Relaxed structures from a DFT study of Pt on Al's site at the coherent twin boundary on (111) in Al (Fm-3m)

They can include metastable forms, forms that only their symmetry keeps from distorting, and reference structures, such as a clean host or a free molecule. Many lattices were held, and may come from another functional. Learned potentials proposed many of the starting structures, and made any amorphous part.

A periodic cell with the fault and a point defect at one site (191 Al and 1 Pt atoms), relaxed in r2SCAN:
192
Lattice="8.4618 -4.8854 0 0 9.7708 0 0 0 36.9409" pbc="T T T"
Al 5.641 -3.257 2.271
Al 1.409 -0.812 2.276
Al 4.232 -0.812 2.276
Al 7.051 -0.814 2.274
Al 0.001 1.626 2.276
Al 2.821 1.628 2.285
Al 5.64 1.626 2.276
Al 1.413 4.071 2.276
Al 4.228 4.071 2.276
Al 7.052 4.071 2.274
Al 0 6.514 2.271
Al 2.821 6.513 2.274
Al 7.051 -4.07 4.583
Al 2.821 -1.626 4.58
Al 5.64 -1.63 4.583
Al 1.415 0.817 4.605
Al 4.226 0.817 4.605
Al 7.052 0.816 4.583
Al 0.002 3.256 4.58
Al 2.821 3.252 4.605
Al 5.639 3.256 4.58
Al 1.409 5.7 4.583
Al 4.232 5.7 4.583
Al 0.001 8.141 4.583
Al 7.073 -2.452 6.891
Al 4.229 -2.419 6.891
Al 2.821 0.021 6.915
Al 5.662 -0.012 6.872
Al 1.429 2.432 6.915
Al 4.212 2.432 6.915
Al 7.03 2.433 6.891
Al 0.019 4.872 6.891
Al 2.821 4.91 6.872
Al 5.622 4.872 6.891
Al 8.441 4.873 6.872
Al 1.413 7.351 6.891
Al 5.641 -3.257 9.192
Al 1.415 -0.774 9.192
Al 4.227 -0.774 9.192
Al 7.061 -0.82 9.192
Al 0.037 1.612 9.192
Pt 2.821 1.628 9.192
Al 5.604 1.612 9.192
Al 1.443 4.047 9.192
Al 4.199 4.047 9.192
Al 7.042 4.066 9.192
Al 0 6.514 9.192
Al 2.821 6.525 9.192
Al 7.073 -2.452 11.493
Al 4.229 -2.419 11.493
Al 2.821 0.021 11.469
Al 5.662 -0.012 11.511
Al 1.429 2.432 11.469
Al 4.212 2.432 11.469
Al 7.03 2.433 11.493
Al 0.019 4.872 11.493
Al 2.821 4.91 11.511
Al 5.622 4.872 11.493
Al 8.441 4.873 11.511
Al 1.413 7.351 11.493
Al 7.051 -4.07 13.8
Al 2.821 -1.626 13.804
Al 5.64 -1.63 13.8
Al 1.415 0.817 13.778
Al 4.226 0.817 13.778
Al 7.052 0.816 13.8
Al 0.002 3.256 13.804
Al 2.821 3.252 13.778
Al 5.639 3.256 13.804
Al 1.409 5.7 13.8
Al 4.232 5.7 13.8
Al 0.001 8.141 13.8
Al 5.641 -3.257 16.112
Al 1.409 -0.812 16.108
Al 4.232 -0.812 16.108
Al 7.051 -0.814 16.109
Al 0.001 1.626 16.108
Al 2.821 1.628 16.098
Al 5.64 1.626 16.108
Al 1.413 4.071 16.108
Al 4.228 4.071 16.108
Al 7.052 4.071 16.109
Al 0 6.514 16.112
Al 2.821 6.513 16.109
Al 4.23 -2.442 18.415
Al 7.052 -2.442 18.415
Al 2.821 0 18.416
Al 5.642 -0.001 18.415
Al 1.41 2.443 18.416
Al 4.231 2.443 18.416
Al 7.051 2.443 18.415
Al 0 4.885 18.415
Al 2.821 4.886 18.415
Al 5.641 4.885 18.415
Al 8.461 4.885 18.415
Al 1.411 7.328 18.415
Al 7.052 -4.071 20.721
Al 2.821 -1.628 20.722
Al 5.641 -1.628 20.721
Al 1.41 0.814 20.721
Al 4.231 0.814 20.721
Al 7.051 0.814 20.721
Al 0.001 3.257 20.722
Al 2.821 3.257 20.721
Al 5.64 3.257 20.722
Al 1.41 5.699 20.721
Al 4.231 5.699 20.721
Al 0 8.143 20.721
Al 5.641 -3.257 23.031
Al 1.41 -0.814 23.032
Al 4.231 -0.814 23.032
Al 7.051 -0.814 23.032
Al 0.001 1.628 23.032
Al 2.821 1.628 23.031
Al 5.641 1.628 23.032
Al 1.411 4.071 23.032
Al 4.23 4.071 23.032
Al 7.052 4.071 23.032
Al 0 6.514 23.031
Al 2.821 6.513 23.032
Al 4.231 -2.442 25.336
Al 7.052 -2.443 25.336
Al 0.001 0 25.337
Al 2.821 0 25.338
Al 5.64 0 25.337
Al 1.41 2.443 25.338
Al 4.231 2.443 25.338
Al 7.051 2.443 25.336
Al 0 4.885 25.336
Al 2.821 4.884 25.337
Al 5.641 4.885 25.336
Al 1.41 7.328 25.336
Al 7.052 -4.071 27.662
Al 5.641 -1.628 27.662
Al 8.46 -1.628 27.662
Al 1.409 0.814 27.662
Al 4.232 0.814 27.662
Al 7.051 0.814 27.662
Al 2.821 3.258 27.662
Al 5.643 3.258 27.662
Al 1.41 5.699 27.662
Al 4.231 5.699 27.662
Al 0 8.143 27.662
Al 2.821 8.14 27.662
Al 4.231 -2.442 29.988
Al 7.052 -2.443 29.988
Al 0.001 0 29.987
Al 2.821 0 29.986
Al 5.64 0 29.987
Al 1.41 2.443 29.986
Al 4.231 2.443 29.986
Al 7.051 2.443 29.988
Al 0 4.885 29.988
Al 2.821 4.884 29.987
Al 5.641 4.885 29.988
Al 1.41 7.328 29.988
Al 5.641 -3.257 32.294
Al 1.41 -0.814 32.293
Al 4.231 -0.814 32.293
Al 7.051 -0.814 32.293
Al 0.001 1.628 32.293
Al 2.821 1.628 32.293
Al 5.641 1.628 32.293
Al 1.411 4.071 32.293
Al 4.23 4.071 32.293
Al 7.052 4.071 32.293
Al 0 6.514 32.294
Al 2.821 6.513 32.293
Al 7.052 -4.071 34.604
Al 2.821 -1.628 34.603
Al 5.641 -1.628 34.604
Al 1.41 0.814 34.603
Al 4.231 0.814 34.603
Al 7.051 0.814 34.604
Al 0.001 3.257 34.603
Al 2.821 3.257 34.603
Al 5.64 3.257 34.603
Al 1.41 5.699 34.604
Al 4.231 5.699 34.604
Al 0 8.143 34.604
Al 4.23 -2.442 36.91
Al 7.052 -2.442 36.91
Al 2.821 0 36.909
Al 5.642 -0.001 36.91
Al 1.41 2.443 36.909
Al 4.231 2.443 36.909
Al 7.051 2.443 36.91
Al 0 4.885 36.91
Al 2.821 4.886 36.91
Al 5.641 4.885 36.91
Al 8.461 4.885 36.91
Al 1.411 7.328 36.91

A periodic cell with the fault and a point defect at one site (191 Al and 1 Pt atoms), relaxed in r2SCAN:
192
Lattice="8.4618 -4.8854 0 0 9.7708 0 0 0 36.9409" pbc="T T T"
Al 5.643 -3.258 2.266
Al 1.408 -0.813 2.294
Al 4.233 -0.814 2.271
Al 7.051 -0.812 2.271
Al 0 1.626 2.294
Al 2.819 1.627 2.266
Al 5.64 1.627 2.271
Al 1.411 4.073 2.271
Al 4.229 4.071 2.271
Al 7.054 4.073 2.294
Al 0 6.516 2.266
Al 2.822 6.512 2.271
Al 7.066 -4.08 4.59
Al 2.845 -1.643 4.571
Al 5.661 -1.642 4.586
Al 1.396 0.806 4.59
Al 4.209 0.804 4.586
Al 7.053 0.838 4.586
Al 2.801 3.244 4.586
Al 5.617 3.243 4.571
Al 0 3.285 4.571
Al 1.409 5.724 4.586
Al 4.252 5.689 4.586
Al 0 8.159 4.59
Pt 0 0 6.76
Al 7.076 -2.479 6.871
Al 4.234 -2.445 6.872
Al 2.777 -0.003 6.871
Al 5.641 0 6.873
Al 1.386 2.406 6.871
Al 4.227 2.441 6.872
Al 7.071 2.482 6.871
Al 0 4.89 6.872
Al 2.821 4.885 6.873
Al 5.685 4.882 6.871
Al 1.391 7.368 6.871
Al 5.631 -3.251 9.191
Al 1.384 -0.799 9.162
Al 4.217 -0.807 9.175
Al 7.052 -0.83 9.175
Al 0 1.598 9.162
Al 2.83 1.634 9.191
Al 5.655 1.637 9.175
Al 1.409 4.055 9.175
Al 4.245 4.078 9.175
Al 7.078 4.086 9.162
Al 0 6.502 9.191
Al 2.807 6.523 9.175
Al 4.227 -2.441 11.5
Al 7.054 -2.444 11.508
Al 0 0 11.479
Al 2.818 -0.001 11.508
Al 5.641 0 11.496
Al 1.408 2.441 11.508
Al 4.235 2.445 11.5
Al 7.052 2.446 11.508
Al 0 4.881 11.5
Al 2.821 4.885 11.496
Al 5.644 4.884 11.508
Al 1.41 7.331 11.508
Al 7.053 -4.072 13.81
Al 2.822 -1.629 13.809
Al 5.642 -1.629 13.803
Al 1.409 0.813 13.81
Al 4.23 0.813 13.803
Al 7.051 0.816 13.803
Al 0 3.258 13.809
Al 2.819 3.256 13.803
Al 5.64 3.256 13.809
Al 1.41 5.701 13.803
Al 4.232 5.699 13.803
Al 0 8.144 13.81
Al 5.642 -3.258 16.113
Al 1.411 -0.815 16.116
Al 4.231 -0.814 16.115
Al 7.051 -0.814 16.115
Al 0 1.629 16.116
Al 2.819 1.628 16.113
Al 5.641 1.628 16.115
Al 1.41 4.071 16.115
Al 4.231 4.071 16.115
Al 7.051 4.071 16.116
Al 0 6.515 16.113
Al 2.821 6.514 16.115
Al 4.231 -2.443 18.421
Al 7.051 -2.442 18.419
Al 0 0 18.418
Al 2.821 0 18.419
Al 5.641 0 18.422
Al 1.41 2.443 18.419
Al 4.231 2.443 18.421
Al 7.051 2.442 18.419
Al 0 4.885 18.421
Al 2.821 4.885 18.422
Al 5.641 4.885 18.419
Al 1.411 7.328 18.419
Al 7.051 -4.071 20.724
Al 2.819 -1.627 20.725
Al 5.641 -1.629 20.726
Al 1.41 0.814 20.724
Al 4.23 0.814 20.726
Al 7.052 0.815 20.726
Al 0 3.255 20.725
Al 2.82 3.256 20.726
Al 5.643 3.258 20.725
Al 1.41 5.7 20.726
Al 4.232 5.7 20.726
Al 0 8.142 20.724
Al 5.642 -3.257 23.037
Al 1.41 -0.814 23.036
Al 4.23 -0.814 23.035
Al 7.052 -0.815 23.035
Al 0 1.628 23.036
Al 2.82 1.628 23.037
Al 5.642 1.629 23.035
Al 1.41 4.07 23.035
Al 4.232 4.071 23.035
Al 7.052 4.071 23.036
Al 0 6.514 23.037
Al 2.82 6.515 23.035
Al 4.23 -2.442 25.34
Al 7.052 -2.443 25.34
Al 0 0 25.34
Al 2.82 0 25.34
Al 5.641 0 25.339
Al 1.41 2.443 25.34
Al 4.231 2.443 25.34
Al 7.051 2.443 25.34
Al 0 4.885 25.34
Al 2.821 4.885 25.339
Al 5.641 4.885 25.34
Al 1.41 7.328 25.34
Al 7.051 -4.071 27.664
Al 2.821 -1.628 27.665
Al 5.641 -1.628 27.666
Al 1.411 0.815 27.664
Al 4.231 0.814 27.666
Al 7.051 0.814 27.666
Al 0 3.257 27.665
Al 2.821 3.257 27.666
Al 5.641 3.257 27.665
Al 1.41 5.7 27.666
Al 4.231 5.7 27.666
Al 0 8.142 27.664
Al 4.23 -2.442 29.991
Al 7.052 -2.443 29.991
Al 0 0 29.989
Al 2.82 0 29.991
Al 5.641 0 29.992
Al 1.41 2.442 29.991
Al 4.232 2.443 29.991
Al 7.052 2.443 29.991
Al 0 4.885 29.991
Al 2.821 4.885 29.992
Al 5.642 4.886 29.991
Al 1.41 7.328 29.991
Al 5.642 -3.257 32.294
Al 1.41 -0.814 32.293
Al 4.23 -0.814 32.295
Al 7.051 -0.815 32.295
Al 0 1.629 32.293
Al 2.82 1.628 32.294
Al 5.642 1.629 32.295
Al 1.41 4.07 32.295
Al 4.232 4.072 32.295
Al 7.051 4.071 32.293
Al 0 6.514 32.294
Al 2.82 6.514 32.295
Al 7.052 -4.071 34.603
Al 2.821 -1.629 34.602
Al 5.641 -1.629 34.604
Al 1.41 0.814 34.603
Al 4.23 0.814 34.604
Al 7.052 0.815 34.604
Al 0 3.257 34.602
Al 2.82 3.256 34.604
Al 5.641 3.257 34.602
Al 1.41 5.7 34.604
Al 4.232 5.7 34.604
Al 0 8.143 34.603
Al 4.23 -2.442 36.905
Al 7.053 -2.442 36.908
Al 0 0 36.923
Al 2.82 -0.002 36.908
Al 5.641 0 36.902
Al 1.408 2.443 36.908
Al 4.232 2.443 36.905
Al 7.05 2.444 36.908
Al 0 4.884 36.905
Al 2.821 4.885 36.902
Al 5.642 4.884 36.908
Al 1.412 7.329 36.908

A periodic cell with the fault and a point defect at one site (191 Al and 1 Pt atoms), relaxed in r2SCAN:
192
Lattice="8.4618 -4.8854 0 0 9.7708 0 0 0 36.9409" pbc="T T T"
Al 5.663 -3.267 2.279
Al 1.41 -0.793 2.296
Al 4.254 -0.828 2.265
Al 7.071 -0.828 2.279
Al 0.018 1.618 2.296
Al 2.802 1.618 2.296
Al 5.62 1.618 2.279
Al 1.41 4.098 2.265
Al 4.211 4.058 2.279
Al 7.028 4.058 2.265
Al 0.002 6.538 2.279
Al 2.819 6.538 2.279
Pt 1.41 0.814 4.539
Al 7.091 -4.071 4.569
Al 2.8 -1.594 4.569
Al 5.641 -1.628 4.57
Al 4.191 0.815 4.569
Al 7.051 0.814 4.57
Al 0.02 3.222 4.569
Al 2.801 3.222 4.569
Al 5.642 3.257 4.57
Al 1.41 5.699 4.57
Al 4.231 5.7 4.57
Al 0.02 8.177 4.569
Al 0.021 0.012 6.83
Al 2.799 0.012 6.83
Al 1.41 2.418 6.83
Al 4.212 -2.429 6.855
Al 7.032 -2.432 6.867
Al 5.619 0.01 6.855
Al 4.25 2.454 6.867
Al 7.071 2.457 6.855
Al 0.003 4.862 6.855
Al 2.818 4.862 6.855
Al 5.663 4.895 6.855
Al 1.41 7.306 6.867
Al 1.41 -0.81 9.158
Al 4.229 -0.813 9.182
Al 7.054 -0.813 9.18
Al 0.004 1.626 9.158
Al 2.817 1.626 9.158
Al 5.641 1.625 9.18
Al 8.459 1.63 9.18
Al 1.41 4.069 9.182
Al 4.228 4.073 9.18
Al 7.053 4.072 9.182
Al 2.823 6.516 9.18
Al 5.641 6.511 9.18
Al 4.23 -2.442 11.502
Al 7.054 -2.444 11.503
Al 0.002 0.001 11.5
Al 2.819 0.001 11.5
Al 5.64 0 11.502
Al 1.41 2.44 11.5
Al 4.228 2.441 11.503
Al 7.052 2.444 11.502
Al 0 4.885 11.502
Al 2.82 4.885 11.502
Al 5.642 4.885 11.502
Al 1.41 7.331 11.503
Al 2.822 -1.627 13.802
Al 5.643 -1.629 13.803
Al 1.41 0.814 13.809
Al 4.231 0.812 13.802
Al 7.051 0.814 13.806
Al 0.002 3.258 13.802
Al 2.819 3.258 13.802
Al 5.64 3.256 13.803
Al 8.46 3.258 13.802
Al 1.41 5.701 13.803
Al 4.231 5.7 13.806
Al 7.052 5.698 13.802
Al 5.642 -3.257 16.114
Al 1.41 -0.815 16.113
Al 4.23 -0.814 16.113
Al 7.052 -0.815 16.114
Al 0 1.629 16.113
Al 2.821 1.629 16.113
Al 5.641 1.629 16.114
Al 1.41 4.07 16.113
Al 4.231 4.07 16.114
Al 7.052 4.072 16.113
Al 0.001 6.514 16.114
Al 2.82 6.514 16.114
Al 4.231 -2.442 18.42
Al 7.052 -2.443 18.421
Al 0 0 18.419
Al 2.821 0 18.419
Al 5.64 0 18.42
Al 1.41 2.443 18.419
Al 4.23 2.442 18.421
Al 7.052 2.443 18.42
Al 0 4.885 18.42
Al 2.82 4.885 18.42
Al 5.642 4.885 18.42
Al 1.41 7.329 18.421
Al 7.052 -4.071 20.727
Al 2.82 -1.628 20.727
Al 5.641 -1.628 20.726
Al 1.41 0.814 20.726
Al 4.23 0.814 20.727
Al 7.051 0.814 20.726
Al 0 3.256 20.727
Al 2.82 3.256 20.727
Al 5.641 3.257 20.726
Al 1.41 5.699 20.726
Al 4.231 5.7 20.726
Al 0.001 8.143 20.727
Al 5.641 -3.257 23.037
Al 1.41 -0.814 23.037
Al 4.231 -0.814 23.037
Al 7.051 -0.815 23.037
Al 0 1.628 23.037
Al 2.82 1.628 23.037
Al 5.641 1.629 23.037
Al 1.41 4.071 23.037
Al 4.231 4.071 23.037
Al 7.052 4.071 23.037
Al 0 6.514 23.037
Al 2.82 6.514 23.037
Al 4.231 -2.442 25.343
Al 7.052 -2.443 25.342
Al -0.001 0 25.341
Al 2.821 0 25.341
Al 5.641 0 25.343
Al 1.41 2.443 25.341
Al 4.23 2.442 25.342
Al 7.051 2.443 25.343
Al 0 4.885 25.343
Al 2.82 4.885 25.343
Al 5.641 4.885 25.343
Al 1.41 7.329 25.342
Al 7.052 -4.072 27.668
Al 2.821 -1.628 27.668
Al 5.641 -1.628 27.668
Al 1.41 0.814 27.667
Al 4.231 0.814 27.668
Al 7.051 0.814 27.669
Al 0.001 3.257 27.668
Al 2.82 3.257 27.668
Al 5.641 3.257 27.668
Al 1.41 5.7 27.668
Al 4.231 5.7 27.669
Al 0 8.143 27.668
Al 4.23 -2.443 29.995
Al 7.052 -2.443 29.993
Al 0 0 29.993
Al 2.821 0 29.993
Al 5.641 0.001 29.995
Al 1.41 2.443 29.993
Al 4.231 2.443 29.993
Al 7.052 2.443 29.995
Al 0 4.885 29.995
Al 2.821 4.885 29.995
Al 5.642 4.886 29.995
Al 1.41 7.328 29.993
Al 5.642 -3.257 32.299
Al 1.41 -0.814 32.299
Al 4.232 -0.815 32.298
Al 7.052 -0.815 32.299
Al 0 1.628 32.299
Al 2.821 1.628 32.299
Al 5.641 1.629 32.299
Al 1.41 4.072 32.298
Al 4.231 4.071 32.299
Al 7.051 4.071 32.298
Al 0.001 6.514 32.299
Al 2.82 6.514 32.299
Al 2.822 -1.626 34.608
Al 5.639 -1.627 34.606
Al 1.41 0.814 34.623
Al 4.23 0.812 34.608
Al 7.051 0.814 34.602
Al 0.002 3.257 34.608
Al 2.818 3.257 34.608
Al 5.643 3.258 34.606
Al 8.46 3.259 34.608
Al 1.41 5.698 34.606
Al 4.231 5.7 34.602
Al 7.052 5.697 34.608
Al 7.053 -2.443 36.905
Al 0.003 0.002 36.936
Al 2.818 0.002 36.936
Al 5.643 0.001 36.91
Al 8.46 0.001 36.91
Al 1.41 2.44 36.936
Al 4.23 2.442 36.905
Al 7.051 2.441 36.91
Al 2.822 4.886 36.91
Al 5.64 4.886 36.91
Al 1.41 7.33 36.905
Al 4.231 7.326 36.91

A periodic cell with the fault and a point defect at one site (191 Al and 1 Pt atoms), relaxed in r2SCAN:
192
Lattice="8.4618 -4.8854 0 0 9.7708 0 0 0 36.9409" pbc="T T T"
Al 5.641 -3.257 2.261
Al 1.429 -0.781 2.262
Al 4.212 -0.781 2.262
Al 7.052 -0.815 2.261
Al 0.038 1.628 2.262
Pt 2.821 1.628 2.265
Al 5.603 1.628 2.262
Al 1.43 4.038 2.262
Al 4.211 4.038 2.262
Al 7.051 4.071 2.261
Al 0 6.514 2.261
Al 2.821 6.515 2.261
Al 1.429 0.825 4.533
Al 4.212 0.825 4.533
Al 2.821 3.235 4.533
Al 7.071 -4.062 4.553
Al 5.623 -1.616 4.553
Al 8.442 -1.617 4.565
Al 7.031 0.824 4.553
Al 5.661 3.269 4.565
Al 1.412 5.678 4.553
Al 4.229 5.678 4.553
Al 2.821 8.119 4.565
Al 0.018 8.155 4.553
Al 2.821 0.004 6.834
Al 1.414 2.441 6.834
Al 4.227 2.441 6.834
Al 4.231 -2.442 6.86
Al 7.051 -2.443 6.86
Al 0.004 0.002 6.862
Al 5.637 0.002 6.862
Al 7.052 2.442 6.86
Al 0 4.886 6.86
Al 2.821 4.881 6.862
Al 5.641 4.886 6.86
Al 1.41 7.328 6.86
Al 5.641 -3.257 9.186
Al 1.41 -0.814 9.181
Al 4.231 -0.814 9.181
Al 7.053 -0.815 9.184
Al 0 1.628 9.181
Al 2.821 1.628 9.173
Al 5.641 1.628 9.181
Al 1.411 4.071 9.181
Al 4.231 4.071 9.181
Al 7.05 4.07 9.184
Al 0 6.514 9.186
Al 2.821 6.516 9.184
Al 4.23 -2.442 11.505
Al 7.053 -2.443 11.505
Al 0 0 11.504
Al 2.821 0 11.507
Al 5.641 0 11.504
Al 1.41 2.443 11.507
Al 4.231 2.443 11.507
Al 7.05 2.443 11.505
Al 0.001 4.884 11.505
Al 2.821 4.886 11.504
Al 5.641 4.884 11.505
Al 1.411 7.329 11.505
Al 7.052 -4.071 13.809
Al 2.821 -1.627 13.808
Al 5.641 -1.628 13.809
Al 1.41 0.814 13.807
Al 4.232 0.814 13.807
Al 7.051 0.814 13.809
Al 0.001 3.256 13.808
Al 2.821 3.258 13.807
Al 5.64 3.256 13.808
Al 1.411 5.699 13.809
Al 4.23 5.699 13.809
Al 0 8.143 13.809
Al 5.641 -3.257 16.117
Al 1.411 -0.814 16.117
Al 4.23 -0.814 16.117
Al 7.052 -0.814 16.118
Al 0.001 1.629 16.117
Al 2.821 1.628 16.116
Al 5.64 1.629 16.117
Al 1.411 4.07 16.117
Al 4.231 4.07 16.117
Al 7.051 4.071 16.118
Al 0 6.514 16.117
Al 2.821 6.514 16.118
Al 4.231 -2.442 18.423
Al 7.052 -2.443 18.423
Al 0.001 0.001 18.423
Al 2.821 0 18.425
Al 5.64 0.001 18.423
Al 1.411 2.442 18.425
Al 4.23 2.442 18.425
Al 7.051 2.443 18.423
Al 0 4.885 18.423
Al 2.821 4.884 18.423
Al 5.641 4.885 18.423
Al 1.411 7.329 18.423
Al 7.052 -4.071 20.729
Al 2.821 -1.629 20.73
Al 5.641 -1.628 20.729
Al 1.411 0.815 20.729
Al 4.23 0.815 20.729
Al 7.051 0.814 20.729
Al 0 3.257 20.73
Al 2.821 3.256 20.729
Al 5.641 3.257 20.73
Al 1.411 5.699 20.729
Al 4.231 5.699 20.729
Al 0 8.143 20.729
Al 5.641 -3.257 23.039
Al 1.411 -0.814 23.039
Al 4.231 -0.814 23.039
Al 7.051 -0.814 23.04
Al 0.001 1.628 23.039
Al 2.821 1.628 23.038
Al 5.641 1.628 23.039
Al 1.411 4.071 23.039
Al 4.23 4.071 23.039
Al 7.052 4.071 23.04
Al 0 6.514 23.039
Al 2.821 6.513 23.04
Al 4.231 -2.442 25.344
Al 7.052 -2.443 25.344
Al 0.001 0.001 25.344
Al 2.821 0 25.344
Al 5.64 0.001 25.344
Al 1.411 2.443 25.344
Al 4.231 2.443 25.344
Al 7.051 2.443 25.344
Al 0 4.885 25.344
Al 2.821 4.884 25.344
Al 5.641 4.885 25.344
Al 1.41 7.328 25.344
Al 7.052 -4.071 27.67
Al 2.821 -1.628 27.669
Al 5.641 -1.628 27.67
Al 1.411 0.814 27.668
Al 4.23 0.814 27.668
Al 7.051 0.814 27.67
Al 0.001 3.256 27.669
Al 2.821 3.256 27.668
Al 5.64 3.256 27.669
Al 1.411 5.699 27.67
Al 4.23 5.699 27.67
Al 0 8.143 27.67
Al 4.231 -2.442 29.995
Al 7.052 -2.443 29.995
Al -0.001 0 29.995
Al 2.821 0 29.993
Al 5.642 0 29.995
Al 1.41 2.443 29.993
Al 4.231 2.443 29.993
Al 7.051 2.443 29.995
Al 0 4.885 29.995
Al 2.821 4.886 29.995
Al 5.641 4.885 29.995
Al 1.411 7.329 29.995
Al 5.641 -3.257 32.293
Al 1.409 -0.813 32.299
Al 4.232 -0.813 32.299
Al 7.05 -0.813 32.296
Al 0 1.627 32.299
Al 2.821 1.628 32.309
Al 5.641 1.627 32.299
Al 1.412 4.072 32.299
Al 4.229 4.072 32.299
Al 7.053 4.072 32.296
Al 0 6.514 32.293
Al 2.821 6.512 32.296
Al 7.051 -4.07 34.605
Al 2.821 -1.625 34.603
Al 5.641 -1.63 34.605
Al 1.414 0.817 34.629
Al 4.227 0.817 34.629
Al 7.052 0.815 34.605
Al 0.003 3.255 34.603
Al 2.821 3.252 34.629
Al 5.638 3.255 34.603
Al 1.409 5.7 34.605
Al 4.232 5.7 34.605
Al 0 8.141 34.605
Al 7.071 -2.452 36.913
Al 4.229 -2.421 36.913
Al 2.821 0.023 36.933
Al 5.661 -0.012 36.901
Al 1.43 2.431 36.933
Al 4.211 2.431 36.933
Al 7.032 2.434 36.913
Al 0.018 4.873 36.913
Al 2.821 4.909 36.901
Al 5.623 4.873 36.913
Al 8.441 4.874 36.901
Al 1.412 7.35 36.913

A periodic cell with the fault and a point defect at one site (191 Al and 1 Pt atoms), relaxed in r2SCAN:
192
Lattice="8.4618 -4.8854 0 0 9.7708 0 0 0 36.9409" pbc="T T T"
Al 1.391 -0.803 2.225
Al 4.211 -0.806 2.244
Al 7.054 -0.836 2.244
Al 0 1.607 2.225
Al 5.659 1.642 2.244
Al 1.407 4.049 2.244
Al 4.251 4.08 2.244
Al 7.07 4.082 2.225
Al 2.803 6.527 2.244
Al 5.621 -3.245 2.258
Al 2.841 1.64 2.258
Al 0 6.49 2.258
Al 7.055 -4.073 4.533
Al 1.407 0.812 4.533
Al 0 8.146 4.533
Al 2.819 -1.627 4.56
Al 5.642 -1.628 4.558
Al 4.231 0.814 4.558
Al 7.051 0.814 4.558
Al 0 3.255 4.56
Al 2.82 3.258 4.558
Al 5.643 3.258 4.56
Al 1.411 5.7 4.558
Al 4.231 5.699 4.558
Al 0 0 6.848
Al 4.231 -2.443 6.861
Al 7.05 -2.445 6.859
Al 2.82 0.002 6.859
Al 5.641 0 6.864
Al 1.412 2.441 6.859
Al 4.23 2.442 6.861
Al 7.054 2.443 6.859
Al 0 4.886 6.861
Al 2.821 4.885 6.864
Al 5.642 4.888 6.859
Al 1.408 7.328 6.859
Al 5.642 -3.257 9.183
Al 1.41 -0.814 9.183
Al 4.23 -0.814 9.183
Al 7.052 -0.815 9.183
Al 0 1.629 9.183
Al 2.82 1.628 9.183
Al 5.642 1.629 9.183
Al 1.41 4.07 9.183
Al 4.232 4.071 9.183
Al 7.051 4.071 9.183
Al 0 6.514 9.183
Al 2.82 6.515 9.183
Al 4.231 -2.443 11.509
Al 7.052 -2.443 11.506
Al 0 0 11.507
Al 2.82 0 11.506
Al 5.641 0 11.509
Al 1.41 2.443 11.506
Al 4.231 2.443 11.509
Al 7.052 2.443 11.506
Al 0 4.885 11.509
Al 2.821 4.885 11.509
Al 5.641 4.885 11.506
Al 1.41 7.328 11.506
Al 7.051 -4.071 13.811
Al 2.818 -1.627 13.812
Al 5.641 -1.629 13.811
Al 1.411 0.815 13.811
Al 4.23 0.815 13.811
Al 7.052 0.815 13.811
Al 0 3.254 13.812
Al 2.821 3.256 13.811
Al 5.643 3.258 13.812
Al 1.41 5.7 13.811
Al 4.232 5.7 13.811
Al 0 8.142 13.811
Al 5.642 -3.257 16.121
Al 1.41 -0.814 16.121
Al 4.23 -0.814 16.12
Al 7.052 -0.815 16.12
Al 0 1.628 16.121
Al 2.82 1.628 16.121
Al 5.641 1.629 16.12
Al 1.41 4.071 16.12
Al 4.231 4.071 16.12
Al 7.052 4.072 16.121
Al 0 6.514 16.121
Al 2.821 6.514 16.12
Al 4.231 -2.443 18.427
Al 7.052 -2.444 18.427
Al 0 0 18.427
Al 2.819 0 18.427
Al 5.641 0 18.427
Al 1.41 2.442 18.427
Al 4.231 2.443 18.427
Al 7.052 2.444 18.427
Al 0 4.885 18.427
Al 2.821 4.885 18.427
Al 5.642 4.885 18.427
Al 1.41 7.329 18.427
Al 7.052 -4.072 20.733
Al 2.82 -1.628 20.733
Al 5.641 -1.629 20.734
Al 1.41 0.814 20.733
Al 4.23 0.814 20.734
Al 7.052 0.815 20.734
Al 0 3.256 20.733
Al 2.821 3.256 20.734
Al 5.642 3.257 20.733
Al 1.41 5.7 20.734
Al 4.231 5.7 20.734
Al 0 8.143 20.733
Al 5.643 -3.258 23.042
Al 1.411 -0.815 23.043
Al 4.23 -0.815 23.043
Al 7.052 -0.815 23.043
Al 0 1.629 23.043
Al 2.818 1.627 23.042
Al 5.641 1.629 23.043
Al 1.41 4.071 23.043
Al 4.232 4.071 23.043
Al 7.051 4.071 23.043
Al 0 6.516 23.042
Al 2.821 6.515 23.043
Al 4.231 -2.443 25.345
Al 7.052 -2.443 25.348
Al 0 0 25.347
Al 2.82 0 25.348
Al 5.641 0 25.345
Al 1.41 2.443 25.348
Al 4.231 2.443 25.345
Al 7.052 2.443 25.348
Al 0 4.886 25.345
Al 2.821 4.885 25.345
Al 5.641 4.885 25.348
Al 1.41 7.328 25.348
Al 7.051 -4.071 27.671
Al 2.82 -1.628 27.671
Al 5.642 -1.629 27.671
Al 1.41 0.814 27.671
Al 4.23 0.814 27.671
Al 7.052 0.815 27.671
Al 0 3.257 27.671
Al 2.82 3.256 27.671
Al 5.642 3.257 27.671
Al 1.41 5.7 27.671
Al 4.232 5.7 27.671
Al 0 8.142 27.671
Al 4.23 -2.442 29.993
Al 7.054 -2.443 29.995
Al 0 0 30.006
Al 2.82 -0.002 29.995
Al 5.641 0 29.99
Al 1.408 2.443 29.995
Al 4.231 2.443 29.993
Al 7.05 2.445 29.995
Al 0 4.885 29.993
Al 2.821 4.885 29.99
Al 5.642 4.883 29.995
Al 1.412 7.33 29.995
Al 5.643 -3.258 32.293
Al 1.407 -0.812 32.32
Al 4.231 -0.814 32.296
Al 7.051 -0.814 32.296
Al 0 1.625 32.32
Al 2.819 1.627 32.293
Al 5.642 1.628 32.296
Al 1.411 4.071 32.296
Al 4.231 4.072 32.296
Al 7.055 4.073 32.32
Al 0 6.516 32.293
Al 2.82 6.513 32.296
Al 7.07 -4.082 34.629
Al 2.841 -1.64 34.596
Al 5.659 -1.642 34.609
Al 1.391 0.803 34.629
Al 4.211 0.806 34.609
Al 7.054 0.836 34.609
Al 2.803 3.243 34.609
Al 5.621 3.245 34.596
Al 0 3.281 34.596
Al 1.407 5.721 34.609
Al 4.251 5.691 34.609
Al 0 8.164 34.629
Al 7.07 -2.475 36.897
Al 4.231 -2.443 36.897
Pt 0 0 36.897
Al 2.783 0 36.897
Al 5.641 0 36.897
Al 1.392 2.41 36.897
Al 4.231 2.443 36.897
Al 7.07 2.475 36.897
Al 0 4.885 36.897
Al 2.821 4.885 36.897
Al 5.679 4.885 36.897
Al 1.392 7.36 36.897
